Relaxed structures: Fm-3m LaSe(100) on Fd-3m HfMo2(100)

8 cells of LaSe(100) on 5 of HfMo2(100), with [010] along [01-3]; the film is strained by −2.1% and −2.1% in the plane and +0.7% along its normal. The learned potential PET-MAD placed the film on the substrate, for up to three pairs of terminations. DFT then relaxed up to 6 Å on each side of the interface, with the rest of the substrate held and the rest of the film rigid, and the same atoms of each slab alone.

The interface (35 Hf, 32 La, 70 Mo and 32 Se atoms), relaxed in r2SCAN+rVV10:
169
Lattice="5.3282 10.6565 0 -10.6565 5.3282 0 0 0 38.4" pbc="T T F"
Hf -5.304 2.668 7.398
Hf 0.024 2.668 7.398
Hf -5.304 7.996 7.398
Hf 0.024 7.996 7.398
Hf -5.304 13.325 7.398
Mo -7.985 4.07 8.143
Mo -2.657 4.07 8.143
Mo -7.994 6.585 8.141
Mo -2.666 6.585 8.141
Mo 2.662 6.585 8.141
Mo -7.985 9.398 8.143
Mo -2.657 9.398 8.143
Mo 2.672 9.398 8.143
Mo -2.666 11.913 8.141
Mo 2.662 11.913 8.141
Hf -10.647 5.331 9.066
Hf -5.319 5.331 9.066
Hf 0.009 5.331 9.066
Hf -5.319 10.659 9.066
Hf 0.009 10.659 9.066
Mo -3.992 2.664 9.986
Mo -1.323 2.664 9.98
Mo -9.321 7.992 9.986
Mo -6.651 7.992 9.98
Mo -3.992 7.992 9.986
Mo -1.323 7.992 9.98
Mo 1.336 7.993 9.986
Mo -6.651 13.32 9.98
Mo -3.992 13.321 9.986
Mo -1.323 13.32 9.98
Hf -7.989 5.329 10.902
Hf -2.661 5.329 10.902
Hf -7.989 10.658 10.902
Hf -2.661 10.658 10.902
Hf 2.667 10.658 10.902
Mo 0.001 1.327 11.841
Mo -5.327 3.995 11.84
Mo 0.001 3.995 11.84
Mo -5.327 6.656 11.841
Mo 0.001 6.656 11.841
Mo -5.327 9.323 11.84
Mo 0.001 9.323 11.84
Mo -5.327 11.984 11.841
Mo 0.001 11.984 11.841
Mo -5.327 14.652 11.84
Hf -2.664 2.664 12.775
Hf -7.992 7.992 12.775
Hf -2.664 7.992 12.775
Hf 2.664 7.992 12.775
Hf -2.664 13.321 12.775
Mo -9.324 5.328 13.717
Mo -6.66 5.328 13.717
Mo -3.996 5.328 13.717
Mo -1.332 5.328 13.717
Mo 1.332 5.328 13.717
Mo -6.66 10.656 13.717
Mo -3.996 10.656 13.717
Mo -1.332 10.656 13.717
Mo 1.332 10.656 13.717
Mo 3.996 10.656 13.717
Hf -0.006 2.648 14.649
Hf -5.326 8.002 14.649
Hf -0.003 7.998 14.662
Hf -5.324 13.326 14.667
Hf -0.009 13.312 14.668
Mo -2.661 3.976 15.582
Mo -7.986 6.647 15.58
Mo -2.664 6.68 15.583
Mo 2.636 6.671 15.582
Mo -7.988 9.316 15.577
Mo -2.69 9.347 15.613
Mo 2.661 9.332 15.615
Mo -2.676 11.988 15.643
Mo 2.672 11.976 15.614
Mo -2.649 14.634 15.596
Hf -5.314 5.335 16.474
Hf -0.012 5.31 16.464
Hf -5.352 10.684 16.515
Hf -0.019 10.652 16.539
Hf -5.304 15.966 16.533
Mo -1.334 2.653 17.507
Mo -9.299 7.931 17.464
Mo -6.666 8.008 17.5
Mo -4.008 8.047 17.503
Mo -1.373 7.981 17.517
Mo 1.296 7.983 17.531
Mo 3.985 8.027 17.467
Mo -3.975 2.647 17.554
Mo -3.995 13.34 17.564
Mo -1.311 13.3 17.572
Hf -2.625 5.351 18.244
Hf -7.9 5.26 18.303
Hf 2.566 5.323 18.25
Hf 2.756 10.646 18.414
Hf -2.792 10.711 18.468
Mo -0.24 9.432 19.133
Mo -5.114 4.207 19.222
Mo -5.336 6.611 19.209
Mo 0.167 1.273 19.316
Mo 0.166 4 19.283
Mo -0.143 6.391 19.32
Mo 0.299 11.867 19.327
Mo -5.787 11.961 19.33
Mo -5.537 9.511 19.355
Mo -5.121 14.787 19.386
La -2.996 7.871 20.979
La -2.267 3.832 21.242
Se -1.673 10.489 21.312
La -7.541 6.718 21.359
Se 0.47 2.702 21.622
La 2.251 5.198 21.61
Se 3.677 7.786 21.572
La 0.964 8.936 21.617
La -0.91 13.381 21.647
Se -4.809 5.414 21.691
La -4.343 11.755 21.709
Se 1.731 11.872 21.661
Se -3.539 14.672 21.707
La 4.461 10.667 21.844
Se -0.558 6.366 21.876
Se -5.727 9.09 21.87
Se -2.063 3.899 24.599
Se -7.376 6.574 24.629
Se -3.265 7.878 24.629
La 0.612 2.582 24.711
Se 2.048 5.192 24.697
La -4.698 5.265 24.744
La 3.392 7.86 24.697
Se 0.702 9.178 24.701
La -1.93 10.539 24.652
La 1.937 11.892 24.729
Se -0.691 13.256 24.728
La -3.365 14.564 24.747
La -0.635 6.515 24.786
La -5.945 9.183 24.791
Se 4.629 10.569 24.821
Se -4.609 11.853 24.762
Se 0.666 2.563 27.751
La -1.997 3.893 27.799
Se -4.662 5.227 27.751
La 1.999 5.225 27.799
La -7.325 6.557 27.799
Se -0.666 6.559 27.751
La -3.329 7.889 27.799
Se 3.33 7.891 27.751
Se -5.994 9.223 27.751
La 0.667 9.221 27.799
Se -1.998 10.555 27.751
La 4.663 10.553 27.799
La -4.661 11.885 27.799
Se 1.998 11.887 27.751
La -0.665 13.217 27.799
Se -3.33 14.551 27.751
La 0.666 2.564 30.666
La -4.662 5.228 30.666
La -0.666 6.56 30.666
La 3.33 7.892 30.666
La -5.994 9.224 30.666
La -1.998 10.556 30.666
La 1.998 11.888 30.666
La -3.33 14.552 30.666
Se -1.997 3.897 30.988
Se 1.999 5.229 30.988
Se -7.325 6.561 30.988
Se -3.329 7.893 30.988
Se 0.667 9.225 30.988
Se 4.663 10.557 30.988
Se -4.661 11.889 30.988
Se -0.665 13.221 30.988

The strained slab of Fm-3m LaSe(100) alone (32 La and 32 Se atoms), relaxed in r2SCAN+rVV10:
64
Lattice="5.3282 10.6565 0 -10.6565 5.3282 0 0 0 23.04" pbc="T T F"
Se 0.657 2.488 6.762
Se -4.672 5.152 6.762
Se -0.676 6.484 6.762
Se 3.321 7.816 6.762
Se -6.004 9.149 6.762
Se -2.008 10.481 6.762
Se 1.989 11.813 6.762
Se -3.34 14.477 6.762
La -2.007 3.82 7.104
La 1.989 5.152 7.104
La -7.336 6.484 7.104
La -3.339 7.816 7.104
La 0.657 9.149 7.104
La 4.653 10.481 7.104
La -4.672 11.813 7.104
La -0.675 13.145 7.104
La 0.656 2.487 9.919
La -4.672 5.151 9.919
La -0.676 6.483 9.919
La 3.32 7.815 9.919
La -6.004 9.147 9.919
La -2.008 10.479 9.919
La 1.988 11.811 9.919
La -3.34 14.475 9.919
Se -2.008 3.818 10.047
Se 1.988 5.15 10.047
Se -7.336 6.482 10.047
Se -3.34 7.815 10.047
Se 0.656 9.147 10.047
Se 4.653 10.479 10.047
Se -4.672 11.811 10.047
Se -0.676 13.143 10.047
Se 0.655 2.485 13.01
Se -4.673 5.149 13.01
Se -0.677 6.481 13.01
Se 3.319 7.814 13.01
Se -6.005 9.146 13.01
Se -2.009 10.478 13.01
Se 1.987 11.81 13.01
Se -3.341 14.474 13.01
La -2.008 3.816 13.059
La 1.988 5.148 13.059
La -7.336 6.48 13.059
La -3.34 7.812 13.059
La 0.656 9.144 13.059
La 4.652 10.476 13.059
La -4.672 11.808 13.059
La -0.676 13.14 13.059
La 0.656 2.486 15.925
La -4.673 5.151 15.925
La -0.676 6.483 15.925
La 3.32 7.815 15.925
La -6.005 9.147 15.925
La -2.009 10.479 15.925
La 1.988 11.811 15.925
La -3.341 14.475 15.925
Se -2.007 3.82 16.247
Se 1.989 5.152 16.247
Se -7.336 6.484 16.247
Se -3.339 7.816 16.247
Se 0.657 9.148 16.247
Se 4.653 10.48 16.247
Se -4.672 11.812 16.247
Se -0.675 13.144 16.247

The interface (35 Hf, 32 La, 70 Mo and 32 Se atoms), relaxed in r2SCAN+rVV10:
169
Lattice="5.3282 10.6565 0 -10.6565 5.3282 0 0 0 38.4" pbc="T T F"
Mo -7.984 4.164 7.465
Mo -2.656 4.164 7.465
Mo -7.984 6.458 7.485
Mo -2.656 6.458 7.485
Mo 2.673 6.458 7.485
Mo -7.984 9.493 7.465
Mo -2.656 9.493 7.465
Mo 2.672 9.493 7.465
Mo -2.656 11.786 7.485
Mo 2.673 11.786 7.485
Hf -10.646 5.33 8.339
Hf -5.318 5.33 8.339
Hf 0.011 5.33 8.339
Hf -5.318 10.658 8.339
Hf 0.011 10.658 8.339
Mo -3.995 2.67 9.195
Mo -1.319 2.666 9.198
Mo 1.333 2.67 9.195
Mo -6.647 7.994 9.198
Mo -3.995 7.999 9.195
Mo -1.319 7.994 9.198
Mo 1.333 7.999 9.195
Mo -6.647 13.322 9.198
Mo -3.995 13.327 9.195
Mo -1.319 13.322 9.198
Hf -7.987 5.327 10.182
Hf -2.658 5.327 10.182
Hf -7.987 10.655 10.182
Hf -2.658 10.655 10.182
Hf 2.67 10.655 10.182
Mo 0.003 1.328 11.073
Mo -5.325 3.996 11.079
Mo 0.003 3.996 11.079
Mo -5.325 6.657 11.073
Mo 0.003 6.657 11.073
Mo -5.325 9.324 11.079
Mo 0.003 9.324 11.079
Mo -5.325 11.985 11.073
Mo 0.003 11.985 11.073
Mo -5.325 14.652 11.079
Hf -2.664 2.665 12.023
Hf -7.992 7.994 12.023
Hf -2.664 7.994 12.023
Hf 2.665 7.994 12.023
Hf -2.664 13.322 12.023
Mo -9.324 5.328 12.959
Mo -6.66 5.328 12.959
Mo -3.996 5.328 12.959
Mo -1.332 5.328 12.959
Mo 1.332 5.328 12.959
Mo -6.66 10.656 12.959
Mo -3.996 10.656 12.959
Mo -1.332 10.656 12.959
Mo 1.332 10.656 12.959
Mo 3.996 10.656 12.959
Hf -5.328 2.664 13.901
Hf 0 2.664 13.901
Hf -5.328 7.992 13.901
Hf 0 7.992 13.901
Hf -5.328 13.321 13.901
Mo -2.656 1.343 14.849
Mo -2.681 3.996 14.819
Mo -8.005 6.632 14.838
Mo -2.668 6.659 14.808
Mo 2.66 6.676 14.819
Mo -7.984 9.313 14.817
Mo -2.657 9.336 14.814
Mo 2.675 9.347 14.845
Mo -2.647 11.991 14.825
Mo -2.671 14.635 14.854
Hf 0.002 5.327 15.743
Hf -5.352 5.301 15.789
Hf -5.325 10.667 15.754
Hf 0.028 10.682 15.803
Hf -5.328 15.979 15.853
Mo -1.268 2.68 16.695
Mo -6.655 7.942 16.695
Mo -9.315 7.95 16.735
Mo -4.005 7.988 16.664
Mo -1.32 8.012 16.671
Mo 1.327 8.045 16.708
Mo 3.991 8.024 16.748
Mo -4.04 13.303 16.726
Mo -3.983 2.691 16.761
Mo -1.322 13.302 16.76
Hf -7.986 10.656 17.537
Hf -2.728 5.38 17.55
Hf -2.597 10.624 17.574
Hf -8.023 5.222 17.668
Hf 2.704 10.753 17.67
Mo 0.184 4.064 18.522
Mo -0.067 6.62 18.506
Mo -5.284 9.387 18.501
Mo -5.366 6.522 18.591
Mo 0.039 9.464 18.644
Mo -5.462 11.962 18.563
Mo -5.377 4.034 18.715
Mo 0.1 11.962 18.715
Mo 0.095 1.231 18.806
Mo -5.42 14.733 18.81
Hf -2.343 2.972 19.232
Hf -2.683 7.994 19.212
Hf -7.824 7.969 19.259
Hf 2.479 7.983 19.28
Hf -2.834 13.077 19.262
La -0.205 6.399 21.213
La -5.25 9.628 21.157
Se -0.185 13.348 21.209
La -4.25 5.472 21.332
La 2.422 11.572 21.309
La -8.006 4.542 21.37
La -1.236 10.513 21.354
Se 5.214 10.71 21.374
La 0.925 2.797 21.698
Se 2.611 5.385 21.672
Se -6.817 7.156 21.714
Se 1.364 8.903 21.674
La -6.388 13.284 21.749
Se -1.831 3.829 21.784
Se -3.665 12.195 21.752
Se -2.746 7.995 21.86
Se -5.365 9.425 24.55
La -0.098 13.347 24.529
Se -8.038 4.104 24.585
Se -4.146 5.385 24.588
Se -0.122 6.616 24.555
Se -1.356 10.642 24.59
La 5.242 10.696 24.57
Se 2.528 11.944 24.571
Se 1.193 2.73 24.724
La -1.507 3.975 24.739
La 2.587 5.36 24.685
La -6.777 6.787 24.694
Se 3.97 7.997 24.743
La 1.281 9.255 24.679
La -3.986 12.069 24.727
La -2.749 8.014 24.781
La 1.248 2.692 27.742
Se -1.418 4.026 27.693
La -4.081 5.356 27.742
Se 2.579 5.358 27.693
Se -6.746 6.69 27.693
La -0.085 6.688 27.742
Se -2.75 8.022 27.693
La 3.912 8.02 27.742
La -5.413 9.352 27.742
Se 1.246 9.354 27.693
La -1.417 10.684 27.742
Se 5.243 10.686 27.693
Se -4.082 12.018 27.693
La 2.58 12.016 27.742
Se -0.086 13.35 27.693
La -2.749 14.68 27.742
La -1.417 4.027 30.608
La 2.579 5.359 30.608
La -6.745 6.691 30.608
La -2.749 8.023 30.608
La 1.247 9.355 30.608
La 5.243 10.687 30.608
La -4.081 12.019 30.608
La -0.085 13.351 30.608
Se 1.248 2.696 30.93
Se -4.08 5.36 30.93
Se -0.084 6.692 30.93
Se 3.912 8.024 30.93
Se -5.412 9.356 30.93
Se -1.416 10.688 30.93
Se 2.58 12.02 30.93
Se -2.748 14.684 30.93

The interface (35 Hf, 32 La, 70 Mo and 32 Se atoms), relaxed in r2SCAN+rVV10:
169
Lattice="5.3282 10.6565 0 -10.6565 5.3282 0 0 0 38.4" pbc="T T F"
Mo -2.67 1.357 7.155
Mo -7.998 6.685 7.155
Mo -2.67 6.685 7.155
Mo 2.658 6.685 7.155
Mo -2.67 12.013 7.155
Hf 0.003 0.067 7.924
Hf -5.325 5.395 7.924
Hf 0.003 5.395 7.924
Hf -5.325 10.723 7.924
Hf 0.003 10.723 7.924
Mo -1.339 2.65 8.664
Mo -3.985 2.651 8.668
Mo -9.313 7.979 8.668
Mo -6.668 7.978 8.664
Mo -3.985 7.979 8.668
Mo -1.339 7.978 8.664
Mo 1.343 7.979 8.668
Mo 3.989 7.978 8.664
Mo -3.985 13.307 8.668
Mo -1.339 13.306 8.664
Hf -7.989 5.337 9.636
Hf -2.661 5.337 9.636
Hf 2.667 5.337 9.636
Hf -2.661 10.665 9.636
Hf 2.667 10.665 9.636
Mo -5.326 3.992 10.526
Mo 0.002 3.992 10.526
Mo -5.326 9.32 10.526
Mo 0.002 9.32 10.526
Mo -5.326 14.649 10.526
Mo 0.002 1.338 10.597
Mo -5.327 6.666 10.597
Mo 0.002 6.666 10.597
Mo -5.327 11.994 10.597
Mo 0.002 11.994 10.597
Hf -2.665 2.675 11.505
Hf -7.993 8.004 11.505
Hf -2.665 8.004 11.505
Hf 2.663 8.004 11.505
Hf -2.665 13.332 11.505
Mo -9.324 5.328 12.432
Mo -6.66 5.328 12.432
Mo -3.996 5.328 12.432
Mo -1.332 5.328 12.432
Mo 1.332 5.328 12.432
Mo -6.66 10.656 12.432
Mo -3.996 10.656 12.432
Mo -1.332 10.656 12.432
Mo 1.332 10.656 12.432
Mo 3.996 10.656 12.432
Hf -5.328 2.664 13.374
Hf 0 2.664 13.374
Hf -5.328 7.992 13.374
Hf 0 7.992 13.374
Hf -5.328 13.321 13.374
Mo -7.992 3.999 14.302
Mo -2.65 3.961 14.291
Mo -2.662 6.65 14.289
Mo -7.996 6.664 14.314
Mo 2.658 6.668 14.341
Mo -8.005 9.324 14.314
Mo -2.675 9.326 14.278
Mo 2.673 9.321 14.312
Mo -2.678 11.998 14.306
Mo 2.679 11.971 14.32
Hf -5.323 5.306 15.243
Hf 0.009 10.642 15.246
Hf -0.002 5.301 15.268
Hf -5.359 10.665 15.268
Hf -5.327 15.967 15.28
Mo -4.052 7.958 16.115
Mo -3.978 2.631 16.184
Mo -1.313 2.62 16.223
Mo -9.312 7.98 16.218
Mo -6.659 8.003 16.215
Mo -1.333 7.971 16.171
Mo 1.285 7.984 16.196
Mo -4.052 13.324 16.166
Mo -1.309 13.309 16.161
Mo 3.967 8.019 16.269
Hf -2.634 5.252 16.982
Hf -2.691 10.649 17.01
Hf -8.004 5.337 17.104
Hf 2.637 5.353 17.087
Hf 2.676 10.637 17.157
Mo 0.11 1.257 18.088
Mo -5.202 3.969 18.146
Mo 0.008 4.003 18.143
Mo -5.303 6.59 18.081
Mo -0.108 9.277 18.1
Mo -0.011 12.008 18.079
Mo -5.355 9.357 18.167
Mo -5.37 12.006 18.176
Mo -5.391 14.726 18.224
Mo -0.115 6.552 18.267
Hf -2.791 7.924 18.69
Hf -2.732 13.34 18.689
Hf -7.902 8.068 18.932
Hf 2.448 8.064 18.927
Hf -2.511 2.571 18.971
Mo -3.245 5.356 19.624
Mo 1.731 5.495 19.618
Mo -3.755 10.591 19.612
Mo -6.722 5.13 19.672
Mo 1.073 10.699 19.752
La -9.378 5.957 21.109
La -1.024 8.496 21.43
La -6.23 11.321 21.383
La -5.218 7.451 21.465
La -0.178 4.606 21.58
La -4.205 3.36 21.7
Se -8.006 8.741 21.718
La 2.88 9.952 21.75
Se 1.654 7.147 21.84
Se -1.417 2.005 21.913
La -2.462 12.72 21.893
Se -2.683 5.999 22.119
Se -3.623 9.953 22.135
Se 0.119 11.191 22.122
Se -5.117 14.021 22.138
Se -6.749 4.893 22.235
Se -6.512 11.272 24.844
Se -3.942 3.305 24.916
Se 0.079 4.625 24.862
Se -9.271 6.004 24.913
Se -5.246 7.342 24.888
La -7.91 8.641 24.945
Se -1.182 8.589 24.875
Se 2.782 9.931 24.933
La -1.277 1.979 24.993
La -2.592 5.97 25.046
La 1.476 7.252 24.958
Se -2.531 12.631 24.962
La -6.589 4.676 25.098
La -3.845 9.953 25.055
La 0.12 11.264 25.069
La -5.202 13.955 25.069
Se -1.23 1.97 28.018
Se -6.558 4.635 28.018
Se -2.562 5.966 28.018
Se 1.434 7.299 28.018
Se -7.89 8.631 28.018
Se -3.894 9.963 28.018
Se 0.102 11.295 28.018
Se -5.226 13.959 28.018
La -3.893 3.301 28.067
La 0.103 4.633 28.067
La -9.221 5.965 28.067
La -5.225 7.297 28.067
La -1.229 8.629 28.067
La 2.767 9.961 28.067
La -6.557 11.293 28.067
La -2.561 12.625 28.067
La -1.23 1.972 30.934
La -6.558 4.636 30.934
La -2.562 5.968 30.934
La 1.435 7.3 30.934
La -7.89 8.632 30.934
La -3.894 9.964 30.934
La 0.102 11.296 30.934
La -5.226 13.96 30.934
Se -3.893 3.305 31.255
Se 0.103 4.637 31.255
Se -9.221 5.969 31.255
Se -5.225 7.301 31.255
Se -1.229 8.633 31.255
Se 2.768 9.965 31.255
Se -6.557 11.297 31.255
Se -2.561 12.629 31.255
